Relaxed structures: SrPdAuAs2

The outermost plane of Au on both faces of a (100) film of SrPdAuAs2 was replaced by Cu, Ag or Cd. The film has 20 atoms in its cell. They relaxed, at the in-plane lattice that an earlier step gave it.

A (100) film of SrPdAuAs2, about 9 Å thick (on the ordered crystal's own axes), relaxed in PBEsol:
20
Lattice="4.4606 0 0 0 10.2262 0 0 0 19.7101" pbc="T T F"
As 2.23 5.045 6.418
As 0 1.385 6.452
Pd 0 3.877 6.59
Au 2.23 0.105 6.702
Sr 0 7.631 6.654
Sr 2.23 2.631 8.739
As 0 5.115 8.694
Pd 2.23 6.187 8.705
As 2.23 8.666 8.703
Au 0 0.135 8.801
Au 2.23 10.091 10.909
As 0 1.56 11.007
Pd 0 4.039 11.005
As 2.23 5.111 11.016
Sr 0 7.595 10.971
Au 0 10.121 13.008
Sr 2.23 2.595 13.056
Pd 2.23 6.349 13.12
As 0 5.181 13.293
As 2.23 8.841 13.258

A (100) film of SrPdAuAs2, about 9 Å thick (on the ordered crystal's own axes), with Cu for the outermost Au, relaxed in PBEsol:
20
Lattice="4.4606 0 0 0 10.2262 0 0 0 19.8753" pbc="T T F"
As 2.23 5 6.531
As 0 1.275 6.604
Pd 0 3.801 6.698
Sr 0 7.617 6.757
Cu 2.23 0.174 7.017
As 2.23 8.688 8.721
As 0 5.104 8.761
Pd 2.23 6.188 8.788
Au 0 0.113 8.902
Sr 2.23 2.628 8.86
Sr 0 7.598 11.016
Au 2.23 10.113 10.974
Pd 0 4.038 11.087
As 2.23 5.123 11.114
As 0 1.538 11.155
Cu 0 10.052 12.858
Sr 2.23 2.61 13.118
Pd 2.23 6.426 13.177
As 0 5.226 13.344
As 2.23 8.951 13.271

A (100) film of SrPdAuAs2, about 9 Å thick (on the ordered crystal's own axes), with Ag for the outermost Au, relaxed in PBEsol:
20
Lattice="4.4606 0 0 0 10.2262 0 0 0 19.8753" pbc="T T F"
As 0 1.463 6.547
As 2.23 5.092 6.503
Pd 0 3.933 6.676
Ag 2.23 0.149 6.762
Sr 0 7.579 6.763
Au 0 0.095 8.794
Sr 2.23 2.636 8.815
As 0 5.135 8.792
Pd 2.23 6.207 8.804
As 2.23 8.698 8.814
As 0 1.528 11.062
Pd 0 4.019 11.072
As 2.23 5.091 11.084
Sr 0 7.591 11.06
Au 2.23 10.131 11.081
Sr 2.23 2.648 13.112
Ag 0 10.077 13.113
Pd 2.23 6.293 13.199
As 2.23 8.763 13.329
As 0 5.134 13.372

A (100) film of SrPdAuAs2, about 9 Å thick (on the ordered crystal's own axes), with Cd for the outermost Au, relaxed in PBEsol:
20
Lattice="4.4606 0 0 0 10.2262 0 0 0 19.8753" pbc="T T F"
Cd 2.23 0.096 6.356
As 2.23 5.075 6.53
As 0 1.487 6.687
Pd 0 3.984 6.675
Sr 0 7.506 6.754
As 2.23 8.728 8.676
Sr 2.23 2.625 8.831
As 0 5.147 8.833
Pd 2.23 6.252 8.815
Au 0 0.1 8.937
Au 2.23 10.126 10.938
As 2.23 5.079 11.042
Sr 0 7.601 11.045
Pd 0 3.974 11.06
As 0 1.499 11.199
Sr 2.23 2.721 13.122
Pd 2.23 6.242 13.2
As 2.23 8.74 13.189
As 0 5.151 13.345
Cd 0 10.13 13.519
